Relaxed structures from a DFT study of these cases:
- an O vacancy with added 2 F near the interface of amorphous HfO2 on amorphous In2O3
- an O vacancy near the interface of amorphous HfO2 on amorphous In2O3

They can include metastable forms and reference structures, such as a clean host or a free molecule. Learned potentials proposed many of the starting structures, and made any amorphous part.

A periodic cell (F2Hf40In52O157, charge +1, net moment 1 μB), relaxed in r2SCAN:
251
Lattice="11 0 0 0 11 0 0 0 26.2338" pbc="T T T"
O 10.868 9.467 0.023
Hf 7.703 8.135 0.191
O 5.835 9.471 0.247
Hf 5.571 5.468 0.33
O 9.509 7.148 0.285
O 10.964 4.542 0.449
In 1.834 5.614 0.475
In 9.779 0.19 0.594
O 1.06 0.772 0.558
O 3.88 6.431 0.574
O 7.71 0.869 0.715
O 2.692 3.632 0.981
O 2.716 9.548 1.184
In 0.74 2.799 1.278
In 5.739 0.333 1.382
In 4.379 8.289 1.419
O 3.777 1.228 1.582
O 6.479 7.205 1.652
O 8.636 9.357 1.658
O 9.885 1.937 1.852
In 10.648 8.352 1.903
In 7.923 2.868 2.027
O 5.567 4.59 2.109
O 1.446 7.15 2.089
In 2.123 0.131 2.455
O 6.104 2 2.632
In 4.182 3.035 2.688
O 1.067 5.025 2.871
O 8.243 4.75 2.959
O 0.208 10.17 3.081
O 1.38 2.015 3.209
O 5.611 10.134 3.2
In 7.472 9.151 3.335
O 4.259 7.499 3.407
In 6.492 5.922 3.451
In 10.116 5.359 3.572
O 9.992 7.468 3.721
In 10.29 1.421 3.873
In 2.445 6.446 3.866
O 8.258 2.022 4.083
O 3.501 4.486 4.163
O 7.152 7.554 4.512
O 2.682 10.558 4.482
In 6.347 0.936 4.559
O 4.354 1.984 4.632
O 10.463 3.453 4.608
In 1.578 3.619 4.643
In 4.252 9.047 4.869
O 7.906 10.434 4.907
In 0.811 9.606 5.077
O 2.253 8.049 5.3
O 6.433 4.977 5.409
In 8.308 3.568 5.525
O 1.307 5.57 5.591
O 10.693 0.475 5.66
O 9.26 5.47 5.653
In 8.954 7.5 5.657
In 4.811 3.684 5.811
In 3.213 0.853 6.119
O 5.114 10.665 6.133
O 6.696 2.357 6.219
O 1.826 2.526 6.388
O 10.359 8.879 6.462
O 4.632 7.88 6.647
In 8.986 10.538 6.65
In 10.774 4.938 7.033
In 2.644 6.711 7.029
O 4.186 5.159 7.226
In 6.031 6.289 7.165
O 7.594 7.849 7.194
O 9.635 3.085 7.355
In 0.333 1.551 7.494
O 4.212 2.302 7.452
O 1.867 10.841 7.524
In 6 1.323 7.865
In 5.756 9.266 7.892
O 1.577 4.98 8.148
O 7.402 10.729 8.061
O 10.084 6.438 8.322
O 10.122 0.079 8.383
In 2.984 3.575 8.539
O 7.285 5.067 8.603
O 1.676 7.649 8.573
In 0.337 9.202 8.592
O 4.681 10.875 8.943
In 8.269 7.114 9.111
O 5.977 7.543 9.102
O 1.52 2.1 9.296
In 8.674 3.425 9.306
In 2.635 0.25 9.535
O 6.606 2.311 9.623
In 0.699 5.998 9.742
O 9.528 8.833 9.695
O 10.437 4.261 9.916
In 8.624 10.763 9.996
O 4.041 4.167 10.184
In 6.04 4.44 10.219
O 1.347 9.91 10.409
O 9.295 1.769 10.633
In 5.532 0.678 10.8
O 6.665 9.914 10.769
In 0.407 2.833 11.009
O 3.607 7.428 11.137
O 7.945 7.229 11.213
In 5.697 7.923 11.161
O 3.572 1.08 11.253
O 7.857 4.2 11.313
O 0.432 7.168 11.404
O 1.588 4.696 11.467
O 5.739 5.834 11.791
In 9.688 8.264 11.829
In 3.603 5.439 11.913
In 2.025 8.553 11.879
O 8.973 10.276 12.082
In 8.106 2.442 12.359
O 6.562 1.088 12.506
O 0.991 1.802 12.756
In 7.71 5.797 12.787
In 3.095 2.207 12.94
F 10.155 3.83 12.859
In 0.353 5.642 13.049
O 4.33 3.798 13.138
O 5.858 8.576 13.18
In 7.118 10.196 13.232
O 0.195 9.012 13.319
F 2.249 6.614 13.358
O 9.56 6.769 13.432
O 3.206 9.203 13.478
In 10.217 10.823 13.656
O 9.291 1.679 13.938
O 7.137 3.421 14.076
O 1.464 4.112 14.242
O 4.326 6.114 14.432
O 3.645 1.081 14.591
Hf 0.163 2.681 14.616
O 6.964 5.901 14.712
Hf 4.525 8.17 14.748
O 8.759 9.416 14.661
Hf 5.389 4.375 14.831
In 2.253 10.476 14.767
O 6.894 0.397 15.14
O 0.515 0.592 15.132
O 0.555 6.338 15.178
Hf 10.46 7.997 15.214
Hf 2.465 5.597 15.504
Hf 7.934 2.277 15.586
O 9.668 3.698 15.571
O 1.197 8.911 15.702
O 6.216 8.47 15.806
O 3.554 3.888 15.909
O 3.864 9.832 16.071
Hf 4.914 0.686 16.189
O 5.916 2.648 16.284
O 3.297 7.301 16.325
O 9.17 6.644 16.372
O 9.149 0.876 16.527
Hf 7.109 6.854 16.51
Hf 8.049 10.13 16.503
O 0.888 2.506 16.58
O 5.672 5.372 16.777
O 10.026 9.418 16.905
Hf 9.43 4.803 17.227
Hf 0.084 0.822 17.405
O 8.075 3.296 17.43
O 1.841 5.136 17.403
Hf 2.227 8.592 17.397
O 6.227 10.759 17.477
O 3.656 1.217 17.631
Hf 2.58 3.199 17.639
O 7.806 8.43 17.801
O 1.5 10.478 17.886
Hf 6.267 4.001 18.03
O 0.637 7.548 18.152
O 7.66 5.63 18.286
O 4.4 3.481 18.563
O 10.634 4.496 18.748
Hf 9.877 8.655 18.803
O 8.461 10.451 18.799
O 1.482 1.733 18.937
O 10.065 1.596 19.03
Hf 6.556 9.711 19.125
O 3.158 9.085 19.201
Hf 2.917 0.205 19.362
Hf 1.218 5.868 19.362
O 5.832 7.866 19.381
O 3.156 6.297 19.619
O 2.126 3.932 19.66
O 9.065 7.211 19.919
O 4.949 10.751 19.916
Hf 0.227 2.971 20.118
O 6.133 4.481 20.116
Hf 7.146 6.421 20.216
O 10.473 9.913 20.253
Hf 8.936 0.621 20.425
Hf 4.077 3.703 20.525
Hf 4.027 7.721 20.517
O 7.194 1.813 20.591
O 0.528 7.433 20.682
O 3.658 1.733 20.788
O 7.183 10.25 21.059
O 0.269 4.927 21.189
O 1.916 10.773 21.2
O 9.576 2.503 21.337
O 8.426 5.152 21.305
Hf 5.613 0.797 21.535
O 5.476 6.677 21.522
Hf 0.84 9.12 21.733
Hf 7.443 3.504 21.826
Hf 9.904 6.544 21.834
O 1.081 2.486 21.99
O 3.189 4.735 22.014
O 7.805 7.604 22.008
O 2.795 8.095 22.068
O 5.366 2.861 22.166
O 9.318 0.131 22.375
O 10.018 8.531 22.655
O 4.25 10.932 22.731
Hf 2.457 1.062 22.812
Hf 8.049 9.56 22.878
Hf 1.31 4.446 23.013
O 6.462 4.782 23.216
O 0.655 6.456 23.232
Hf 10.231 1.791 23.27
Hf 6.478 6.803 23.372
O 6.782 0.322 23.516
O 8.214 2.787 23.511
Hf 4.448 4.381 23.619
O 6.165 8.831 23.651
O 0.8 0.59 23.798
O 3.002 2.802 23.824
O 1.159 9.023 23.84
O 9.218 6.277 23.911
O 10.767 3.648 24.032
O 4.557 6.42 23.99
Hf 2.631 7.304 24.002
O 2.485 5.211 24.536
Hf 5.025 10.3 24.523
Hf 10.476 7.854 24.688
O 8.59 9.019 24.807
O 3.123 0.389 24.883
O 3.537 8.887 24.941
O 9.36 1.128 25.013
Hf 7.427 1.766 25.078
In 9.389 4.729 25.324
O 6.883 6.55 25.425
O 4.971 3.872 25.523
O 5.477 1.122 25.571
O 1.289 7.364 25.636
Hf 1.793 10.031 25.579
In 3.562 2.21 25.86
O 7.821 3.596 26.182

A periodic cell (F2Hf40In52O157, charge +2), relaxed in r2SCAN:
251
Lattice="11 0 0 0 11 0 0 0 26.2338" pbc="T T T"
O 10.88 9.498 0.025
Hf 7.714 8.163 0.208
Hf 5.618 5.474 0.339
O 9.52 7.15 0.255
O 5.852 9.479 0.251
O 0.004 4.579 0.424
In 1.844 5.68 0.506
O 3.923 6.447 0.529
In 9.822 0.244 0.608
O 1.074 0.816 0.579
O 7.73 0.9 0.731
O 2.724 3.678 0.996
O 2.782 9.619 1.16
In 5.741 0.345 1.389
In 0.77 2.895 1.401
In 4.374 8.287 1.421
O 3.783 1.259 1.591
O 6.52 7.192 1.652
O 8.668 9.354 1.664
O 9.912 1.983 1.882
In 10.709 8.329 1.903
In 7.931 2.858 2.042
O 5.582 4.594 2.114
O 1.468 7.167 2.076
In 2.137 0.135 2.469
O 6.107 2.005 2.65
In 4.195 3.049 2.7
O 1.007 4.753 2.916
O 8.233 4.693 3.076
O 0.215 10.162 3.085
O 5.624 10.128 3.199
O 1.378 1.947 3.28
In 7.489 9.144 3.325
O 4.269 7.453 3.39
In 6.467 5.927 3.469
In 10.136 5.326 3.61
O 9.996 7.441 3.722
In 2.384 6.406 3.788
In 10.294 1.389 3.896
O 8.261 1.956 4.082
O 3.501 4.48 4.176
O 7.132 7.56 4.515
O 2.695 10.518 4.492
In 6.345 0.906 4.559
O 4.348 1.959 4.641
O 10.437 3.395 4.749
In 1.581 3.576 4.668
In 4.248 8.999 4.846
O 7.898 10.39 4.936
In 0.811 9.563 5.062
O 2.248 8.005 5.273
O 6.409 4.97 5.422
In 8.286 3.56 5.475
O 1.282 5.554 5.568
In 8.941 7.497 5.636
O 10.707 0.433 5.68
O 9.231 5.468 5.671
In 4.804 3.66 5.814
In 3.216 0.819 6.117
O 5.12 10.63 6.139
O 6.697 2.346 6.21
O 1.849 2.512 6.43
O 10.365 8.846 6.476
O 4.617 7.844 6.635
In 8.993 10.514 6.659
In 10.757 4.889 6.992
In 2.626 6.671 6.982
O 4.165 5.128 7.24
In 6.017 6.267 7.156
O 7.585 7.832 7.189
O 9.631 3.057 7.407
In 0.323 1.537 7.492
O 4.222 2.264 7.463
O 1.87 10.813 7.536
In 5.754 9.252 7.84
In 6.016 1.3 7.853
O 1.541 4.941 8.136
O 7.412 10.707 8.086
O 10.072 6.376 8.334
O 10.127 0.061 8.395
In 2.967 3.547 8.507
O 7.271 5.066 8.614
O 1.652 7.603 8.553
In 0.344 9.199 8.57
O 4.7 10.847 8.952
In 8.258 7.104 9.094
O 5.968 7.557 9.091
O 1.509 2.079 9.305
In 8.665 3.416 9.31
In 2.646 0.234 9.521
O 6.611 2.294 9.618
In 0.688 5.961 9.735
O 9.53 8.808 9.686
O 10.391 4.277 10.007
In 8.642 10.751 9.992
O 4.016 4.125 10.176
In 6.014 4.407 10.198
O 1.347 9.892 10.388
O 9.302 1.759 10.647
In 5.537 0.677 10.786
O 6.666 9.905 10.844
In 0.398 2.799 11.003
O 3.588 7.428 11.117
In 5.69 7.92 11.133
O 7.926 7.228 11.201
O 3.572 1.034 11.253
O 7.816 4.173 11.324
O 0.419 7.143 11.391
O 1.585 4.673 11.463
O 5.707 5.832 11.753
In 9.68 8.251 11.812
In 3.589 5.408 11.887
In 1.986 8.543 11.859
O 8.983 10.266 12.081
In 8.115 2.421 12.366
O 6.548 1.091 12.509
In 7.69 5.785 12.74
O 0.997 1.787 12.76
In 3.102 2.175 12.916
F 10.142 3.809 12.889
In 0.346 5.627 13.023
O 4.333 3.768 13.117
O 5.824 8.551 13.173
In 7.105 10.181 13.2
F 2.249 6.613 13.332
O 0.187 8.985 13.316
O 9.539 6.744 13.413
O 3.156 9.195 13.463
In 10.213 10.793 13.675
O 9.29 1.649 13.951
O 7.137 3.369 14.103
O 1.456 4.111 14.224
O 4.303 6.068 14.429
O 3.667 1.05 14.573
Hf 0.161 2.671 14.605
O 6.914 5.843 14.648
Hf 4.439 8.122 14.692
O 8.752 9.393 14.652
In 2.232 10.49 14.744
Hf 5.369 4.311 14.822
O 6.907 0.359 15.131
O 0.516 0.604 15.144
O 0.556 6.331 15.163
Hf 10.401 7.931 15.203
Hf 2.449 5.551 15.49
Hf 7.941 2.231 15.602
O 9.659 3.643 15.599
O 6.169 8.404 15.69
O 1.091 8.984 15.745
O 3.551 3.843 15.895
O 3.814 9.805 16.08
Hf 4.913 0.679 16.192
O 5.908 2.602 16.286
O 9.105 6.545 16.292
O 3.22 7.305 16.257
Hf 7.077 6.789 16.452
Hf 8.052 10.103 16.495
O 9.191 0.81 16.552
O 0.919 2.541 16.569
O 5.662 5.321 16.759
O 9.904 9.112 16.945
Hf 9.404 4.77 17.243
Hf 0.105 0.913 17.444
O 1.882 5.126 17.403
Hf 2.279 8.654 17.374
O 8.064 3.249 17.453
O 6.255 10.793 17.481
O 3.609 1.165 17.612
Hf 2.602 3.195 17.653
O 7.581 8.435 17.658
Hf 6.273 3.981 18.049
O 1.325 10.425 18.015
O 0.753 7.527 18.123
O 7.649 5.626 18.269
O 4.424 3.421 18.572
O 10.655 4.526 18.732
O 8.54 10.345 18.815
O 1.489 1.762 18.945
O 10.053 1.652 19.032
Hf 10.143 8.679 18.969
Hf 6.581 9.734 19.134
O 3.192 9.125 19.169
Hf 1.264 5.881 19.338
Hf 2.924 0.225 19.409
O 5.834 7.908 19.395
O 3.187 6.33 19.617
O 2.152 3.954 19.655
O 9.023 7.336 19.86
O 4.967 10.772 19.929
Hf 0.233 3.02 20.138
O 6.127 4.517 20.107
Hf 7.144 6.456 20.213
Hf 8.947 0.638 20.438
O 10.526 10.048 20.372
Hf 4.097 3.718 20.537
Hf 4.036 7.762 20.523
O 7.205 1.852 20.579
O 0.454 7.571 20.584
O 3.664 1.75 20.796
O 7.208 10.294 21.057
O 0.294 5.003 21.157
O 1.96 10.799 21.226
O 9.585 2.546 21.341
O 8.454 5.194 21.257
O 5.486 6.725 21.507
Hf 5.637 0.826 21.555
Hf 7.464 3.543 21.819
Hf 9.897 6.605 21.84
Hf 0.874 9.179 21.801
O 1.099 2.546 21.986
O 3.203 4.764 22
O 7.821 7.627 22.001
O 2.778 8.128 22.051
O 5.38 2.891 22.159
O 9.284 0.203 22.401
O 10.018 8.588 22.666
O 4.261 10.974 22.74
Hf 2.476 1.119 22.833
Hf 8.053 9.609 22.896
Hf 1.318 4.505 23.006
O 6.469 4.835 23.174
O 0.677 6.536 23.168
Hf 10.232 1.849 23.287
Hf 6.485 6.849 23.38
O 6.783 0.365 23.519
O 8.201 2.827 23.512
Hf 4.455 4.428 23.618
O 6.167 8.878 23.627
O 0.798 0.637 23.776
O 3.013 2.854 23.83
O 9.246 6.317 23.888
O 1.174 9.081 23.861
O 10.756 3.724 24.001
O 4.561 6.47 23.953
Hf 2.64 7.348 24.01
O 2.492 5.262 24.517
Hf 5.032 10.338 24.533
Hf 10.48 7.909 24.695
O 8.588 9.054 24.814
O 3.125 0.443 24.879
O 3.548 8.931 24.933
O 9.369 1.19 25.03
Hf 7.434 1.818 25.1
In 9.408 4.803 25.354
O 6.899 6.579 25.411
O 5.002 3.898 25.503
O 5.489 1.149 25.589
O 1.29 7.389 25.612
Hf 1.81 10.087 25.61
In 3.564 2.254 25.878
O 7.827 3.652 26.201

A periodic cell (F2Hf40In52O157), relaxed in r2SCAN:
251
Lattice="11 0 0 0 11 0 0 0 26.2338" pbc="T T T"
O 10.88 9.498 0.026
Hf 7.713 8.168 0.205
Hf 5.631 5.446 0.334
O 9.518 7.159 0.263
O 5.842 9.471 0.262
O 10.986 4.585 0.423
In 1.825 5.695 0.52
O 3.935 6.421 0.532
In 9.825 0.244 0.602
O 1.069 0.814 0.582
O 7.717 0.897 0.732
O 2.713 3.675 1.001
O 2.807 9.636 1.144
In 5.722 0.332 1.392
In 0.759 2.911 1.427
In 4.356 8.264 1.41
O 3.767 1.254 1.598
O 6.544 7.187 1.668
O 8.672 9.364 1.661
O 9.908 1.98 1.88
In 10.716 8.313 1.905
In 7.92 2.835 2.035
O 5.58 4.588 2.119
O 1.484 7.192 2.073
In 2.126 0.119 2.466
O 6.088 2 2.644
In 4.182 3.045 2.696
O 0.991 4.698 2.916
O 8.212 4.641 3.147
O 0.217 10.137 3.106
O 5.643 10.116 3.206
O 1.359 1.911 3.297
In 7.509 9.113 3.326
O 4.283 7.423 3.385
In 6.43 5.936 3.475
In 10.141 5.31 3.613
O 9.935 7.419 3.704
In 2.361 6.382 3.76
In 10.288 1.359 3.9
O 8.252 1.891 4.048
O 3.487 4.471 4.178
In 6.344 0.874 4.54
O 7.1 7.558 4.544
O 2.714 10.488 4.484
O 4.338 1.946 4.63
In 1.559 3.552 4.67
O 10.406 3.364 4.78
In 4.267 8.972 4.843
O 7.908 10.347 4.951
In 0.833 9.55 5.089
O 2.26 7.976 5.256
In 8.256 3.558 5.387
O 6.378 4.968 5.417
O 1.24 5.542 5.548
O 10.704 0.402 5.687
O 9.207 5.452 5.67
In 8.92 7.478 5.652
In 4.786 3.646 5.806
In 3.223 0.798 6.107
O 5.139 10.627 6.126
O 6.697 2.342 6.166
O 1.847 2.469 6.42
O 10.367 8.806 6.479
O 4.627 7.836 6.639
In 9.003 10.481 6.672
In 10.726 4.844 6.978
In 2.61 6.636 6.952
O 4.156 5.113 7.242
In 6.007 6.245 7.163
O 7.575 7.806 7.227
O 4.234 2.252 7.447
O 9.652 3.002 7.434
In 0.327 1.491 7.496
O 1.873 10.763 7.501
In 6.031 1.267 7.791
In 5.767 9.216 7.864
O 1.539 4.873 8.092
O 7.416 10.678 8.082
O 10.044 6.327 8.334
O 10.137 0.001 8.415
In 2.973 3.503 8.525
O 1.667 7.568 8.521
O 7.272 5.044 8.589
In 0.323 9.124 8.597
O 4.689 10.822 8.897
In 8.243 7.044 9.129
O 5.936 7.523 9.134
O 1.532 2.004 9.296
In 8.714 3.391 9.316
In 2.639 0.132 9.5
O 6.638 2.259 9.555
In 0.707 5.934 9.665
O 9.493 8.781 9.723
O 10.461 4.211 10.042
In 8.611 10.707 10.029
O 4.054 4.038 10.183
In 6.036 4.369 10.166
O 1.357 9.803 10.395
In 5.533 0.698 10.703
O 9.307 1.681 10.651
O 6.63 9.913 10.81
In 0.43 2.692 11
O 3.569 0.95 11.217
In 5.656 7.862 11.181
O 7.85 4.133 11.259
O 0.382 7.097 11.319
O 7.913 7.157 11.251
O 3.536 7.336 11.315
O 1.693 4.629 11.405
O 5.737 5.761 11.744
In 9.635 8.203 11.823
In 3.649 5.326 11.951
In 1.917 8.474 11.961
O 8.842 10.193 12.215
In 8.112 2.399 12.339
O 6.449 1.179 12.473
O 1.073 1.81 12.78
F 10.146 3.716 12.801
In 0.378 5.482 12.805
In 7.67 5.67 12.811
In 3.175 2.068 12.902
O 4.388 3.665 13.122
O 5.787 8.572 13.173
O 0.121 9.004 13.217
In 6.931 10.264 13.174
O 9.595 6.572 13.399
O 3.12 9.151 13.528
In 10.077 10.702 13.834
O 9.28 1.642 13.916
O 7.187 3.556 14.021
O 1.312 6.809 14.1
O 4.029 6.043 14.22
O 1.355 4.154 14.259
O 3.662 0.969 14.57
Hf 0.153 2.632 14.62
O 6.731 6.03 14.634
Hf 4.445 8.087 14.718
Hf 5.332 4.381 14.809
In 2.18 10.429 14.812
Hf 10.58 7.68 14.986
O 9.023 9.226 14.977
O 6.98 0.345 15.093
O 0.489 0.556 15.139
Hf 7.936 2.33 15.542
O 9.642 3.697 15.508
Hf 2.356 5.553 15.518
O 6.065 8.46 15.834
O 1.014 8.85 15.775
O 3.526 3.881 15.851
F 0.214 5.841 16.063
O 3.775 9.787 16.096
Hf 4.921 0.662 16.179
O 5.905 2.645 16.188
O 9.059 6.663 16.2
O 3.261 7.257 16.29
O 9.171 1.021 16.498
O 0.916 2.517 16.549
Hf 7.069 6.931 16.498
Hf 8.182 10.216 16.62
O 5.643 5.394 16.738
Hf 9.466 4.869 17.14
O 8.06 3.371 17.365
Hf 2.283 8.638 17.363
O 10.156 9.903 17.359
O 6.206 10.718 17.419
Hf 0.077 0.796 17.47
O 2.017 5.13 17.505
O 3.708 1.24 17.617
Hf 2.595 3.169 17.645
O 7.92 8.498 17.782
O 1.648 10.535 17.832
Hf 6.276 4.061 18.013
O 0.699 7.555 18.162
O 7.659 5.696 18.25
O 4.424 3.497 18.552
O 10.653 4.543 18.698
O 8.28 10.666 18.842
O 1.483 1.733 18.946
Hf 10.061 8.648 18.922
O 10.061 1.638 19.061
Hf 6.527 9.752 19.129
O 3.178 9.073 19.198
O 5.847 7.872 19.338
Hf 2.932 0.219 19.368
Hf 1.259 5.869 19.36
O 2.126 3.913 19.682
O 3.199 6.256 19.701
O 9.049 7.249 19.94
O 4.945 10.803 19.902
Hf 0.217 3.015 20.117
O 6.146 4.529 20.092
Hf 7.157 6.459 20.202
O 10.455 9.995 20.317
Hf 8.895 0.695 20.446
Hf 4.08 3.753 20.517
Hf 4.044 7.733 20.528
O 7.168 1.877 20.628
O 0.481 7.538 20.626
O 3.666 1.774 20.789
O 7.122 10.28 21.102
O 0.278 4.989 21.162
O 1.934 10.801 21.194
O 8.423 5.197 21.32
O 9.558 2.576 21.352
Hf 5.597 0.844 21.546
O 5.501 6.721 21.514
Hf 9.894 6.596 21.841
Hf 0.856 9.171 21.772
Hf 7.434 3.559 21.854
O 1.068 2.531 21.986
O 3.182 4.759 22.017
O 7.81 7.652 22.024
O 2.787 8.129 22.052
O 5.35 2.921 22.174
O 9.272 0.198 22.401
O 10.018 8.587 22.668
O 4.244 10.969 22.737
Hf 2.448 1.112 22.816
Hf 8.038 9.609 22.891
Hf 1.305 4.493 23.012
O 6.454 4.83 23.229
O 0.669 6.516 23.19
Hf 10.215 1.846 23.28
Hf 6.478 6.849 23.378
O 8.191 2.832 23.537
O 6.768 0.374 23.551
Hf 4.433 4.421 23.626
O 6.16 8.874 23.662
O 0.78 0.631 23.77
O 2.981 2.843 23.834
O 1.173 9.076 23.842
O 9.233 6.322 23.907
O 4.547 6.466 23.949
O 10.743 3.714 24.008
Hf 2.63 7.339 23.998
O 2.479 5.255 24.531
Hf 5.018 10.337 24.535
Hf 10.476 7.908 24.691
O 8.59 9.061 24.819
O 3.107 0.433 24.87
O 3.544 8.92 24.93
O 9.357 1.191 25.035
Hf 7.414 1.801 25.1
In 9.395 4.791 25.348
O 6.888 6.587 25.421
O 4.978 3.881 25.514
O 5.464 1.143 25.605
O 1.295 7.411 25.613
Hf 1.806 10.066 25.605
In 3.528 2.24 25.881
O 7.796 3.668 26.218

A periodic cell (F2Hf40In52O157), relaxed in r2SCAN:
251
Lattice="11 0 0 0 11 0 0 0 26.2338" pbc="T T T"
O 10.888 9.502 0.027
O 9.524 7.144 0.227
Hf 7.72 8.182 0.184
O 5.885 9.488 0.201
Hf 5.599 5.496 0.347
O 0.014 4.612 0.442
In 1.844 5.739 0.549
In 9.837 0.257 0.613
O 1.067 0.818 0.595
O 3.939 6.5 0.585
O 7.73 0.91 0.745
O 2.729 3.703 1.005
O 2.842 9.641 1.133
In 5.734 0.338 1.381
In 0.778 2.925 1.431
In 4.436 8.332 1.535
O 3.78 1.274 1.596
O 8.683 9.363 1.636
O 6.545 7.223 1.679
O 9.904 2.01 1.89
In 10.722 8.338 1.924
In 7.913 2.866 2.071
O 5.606 4.574 2.107
O 1.481 7.214 2.106
In 2.136 0.115 2.464
O 6.114 1.956 2.68
In 4.208 3.041 2.711
O 1.011 4.72 2.943
O 5.548 9.958 3.044
O 8.201 4.688 3.136
O 0.234 10.137 3.126
O 1.365 1.92 3.29
In 7.465 9.09 3.264
In 6.395 5.934 3.502
O 4.312 7.35 3.459
In 10.133 5.297 3.601
O 9.868 7.395 3.649
In 2.371 6.387 3.787
In 10.285 1.397 3.897
O 8.259 1.969 4.118
O 3.518 4.463 4.184
O 2.752 10.484 4.448
In 6.376 0.902 4.61
O 4.385 1.962 4.641
O 7.035 7.587 4.551
In 1.59 3.547 4.674
O 10.428 3.4 4.794
O 7.919 10.361 4.847
In 4.302 8.941 4.897
In 0.892 9.605 5.139
O 2.284 7.986 5.285
In 8.298 3.579 5.518
O 6.407 4.97 5.451
O 1.326 5.53 5.593
In 8.877 7.51 5.575
O 10.673 0.425 5.669
O 9.258 5.499 5.721
In 4.804 3.646 5.837
O 5.172 10.602 6.038
In 3.283 0.777 6.082
O 6.721 2.352 6.259
O 1.878 2.426 6.39
O 10.345 8.798 6.429
In 8.994 10.487 6.615
O 4.633 7.852 6.737
In 10.814 4.902 6.98
In 2.659 6.641 6.982
In 6.001 6.224 7.213
O 7.621 7.799 7.234
O 4.147 5.096 7.262
O 1.861 10.695 7.366
In 0.328 1.498 7.456
O 4.244 2.237 7.459
O 9.733 3.064 7.474
In 6.067 1.347 7.943
In 5.843 9.204 8.004
O 7.44 10.733 7.997
O 1.525 4.769 8.183
O 1.374 7.357 8.394
O 10.167 10.979 8.381
In 0.33 9.116 8.524
In 2.996 3.456 8.574
O 7.206 4.916 8.585
O 9.872 5.82 8.69
O 4.681 10.816 8.828
In 8.227 7.042 9.134
O 5.968 7.368 9.118
O 1.537 1.908 9.272
In 2.688 0.119 9.383
In 8.969 3.787 9.358
O 9.531 8.725 9.668
O 6.373 2.128 9.834
In 0.8 5.782 9.846
In 8.624 10.675 9.974
O 1.625 9.584 10.13
O 4.015 4.066 10.235
In 6.03 4.252 10.206
O 10.695 4.034 10.439
O 6.619 9.727 10.397
O 9.127 1.708 10.529
In 5.482 0.429 10.818
In 0.265 2.176 10.99
O 7.943 7.118 11.241
In 5.767 7.825 11.183
O 3.509 0.804 11.265
O 7.901 4.12 11.258
O 3.665 7.414 11.281
O 0.438 7.142 11.385
F 0.034 0.12 11.495
O 1.817 4.899 11.624
O 5.814 5.716 11.784
In 9.66 8.182 11.801
In 2.006 8.525 11.841
In 3.746 5.415 11.993
O 8.721 10.082 12.142
In 7.965 2.308 12.263
O 6.479 0.895 12.548
In 7.778 5.619 12.803
O 1.141 2.012 12.874
In 3.22 2.103 12.851
In 0.358 5.518 12.946
F 10.053 3.857 13.06
O 4.424 3.683 13.17
O 5.749 8.636 13.159
O 0.123 8.983 13.274
O 9.569 6.688 13.431
In 7.102 10.12 13.505
In 10.196 10.833 13.479
O 3.032 9.081 13.562
O 9.23 1.654 13.868
O 7.159 3.492 13.992
O 4.064 6.107 14.239
O 1.359 4.197 14.419
O 3.671 1.015 14.57
Hf 0.143 2.671 14.631
O 6.878 5.97 14.649
O 0.972 6.658 14.63
Hf 4.447 8.146 14.743
Hf 5.382 4.386 14.811
O 8.826 9.383 14.847
In 2.188 10.497 14.794
Hf 10.505 7.952 15.049
O 0.435 0.563 15.056
O 6.923 0.443 15.213
Hf 7.933 2.348 15.552
O 9.64 3.696 15.64
Hf 2.441 5.567 15.566
O 6.146 8.458 15.789
O 1.085 8.956 15.781
O 3.568 3.904 15.937
O 3.817 9.831 16.072
Hf 4.902 0.697 16.193
O 5.896 2.724 16.195
O 9.304 6.611 16.291
O 3.304 7.292 16.348
Hf 7.175 6.929 16.446
O 9.152 1.041 16.542
O 0.92 2.442 16.566
Hf 8.143 10.266 16.629
O 5.664 5.485 16.718
O 10.137 9.822 17.203
Hf 9.387 4.798 17.286
O 1.713 5.127 17.392
Hf 2.256 8.641 17.39
Hf 0.059 0.778 17.456
O 7.989 3.33 17.45
O 6.188 10.736 17.472
O 3.684 1.273 17.636
Hf 2.548 3.175 17.653
O 7.937 8.478 17.738
O 1.625 10.54 17.868
Hf 6.21 4.104 17.995
O 0.651 7.572 18.135
O 7.651 5.709 18.237
O 4.376 3.541 18.555
O 10.592 4.508 18.795
Hf 9.975 8.676 18.871
O 8.344 10.568 18.857
O 1.483 1.745 18.971
O 10.068 1.616 19.067
O 3.18 9.107 19.211
Hf 6.519 9.752 19.154
O 5.843 7.885 19.343
Hf 2.928 0.234 19.392
Hf 1.196 5.89 19.375
O 2.11 3.96 19.649
O 3.137 6.316 19.59
O 9.038 7.253 19.925
O 4.951 10.808 19.931
Hf 0.227 2.995 20.149
O 6.125 4.54 20.081
Hf 7.143 6.464 20.217
O 10.469 9.983 20.279
Hf 8.904 0.687 20.459
Hf 4.075 3.745 20.529
Hf 4.022 7.726 20.506
O 7.179 1.871 20.626
O 0.481 7.51 20.631
O 3.659 1.784 20.796
O 7.144 10.292 21.1
O 0.279 4.986 21.192
O 1.923 10.814 21.212
O 8.421 5.191 21.299
O 9.565 2.564 21.36
O 5.48 6.726 21.51
Hf 5.61 0.847 21.573
Hf 9.886 6.592 21.845
Hf 0.849 9.166 21.75
Hf 7.439 3.555 21.852
O 1.081 2.542 22.007
O 3.183 4.781 22.003
O 7.8 7.647 22.008
O 2.776 8.118 22.031
O 5.356 2.924 22.17
O 9.3 0.19 22.399
O 10.014 8.584 22.647
O 4.241 10.981 22.744
Hf 2.45 1.113 22.843
Hf 8.043 9.612 22.89
Hf 1.304 4.502 23.036
O 6.454 4.839 23.211
O 0.657 6.523 23.215
Hf 10.217 1.855 23.301
Hf 6.481 6.854 23.383
O 6.771 0.379 23.537
O 8.19 2.825 23.529
Hf 4.436 4.438 23.627
O 6.169 8.88 23.643
O 0.785 0.656 23.806
O 2.991 2.861 23.836
O 1.168 9.093 23.823
O 9.216 6.329 23.89
O 10.739 3.726 24.027
O 4.556 6.479 23.963
Hf 2.636 7.356 23.993
O 2.492 5.274 24.534
Hf 5.033 10.342 24.543
Hf 10.488 7.917 24.682
O 8.607 9.068 24.805
O 3.118 0.45 24.889
O 3.546 8.944 24.885
O 9.357 1.185 25.037
Hf 7.428 1.828 25.123
In 9.409 4.844 25.388
O 6.888 6.588 25.424
O 4.985 3.919 25.515
O 5.478 1.17 25.601
O 1.317 7.444 25.614
Hf 1.821 10.061 25.611
In 3.544 2.263 25.888
O 7.837 3.659 26.221
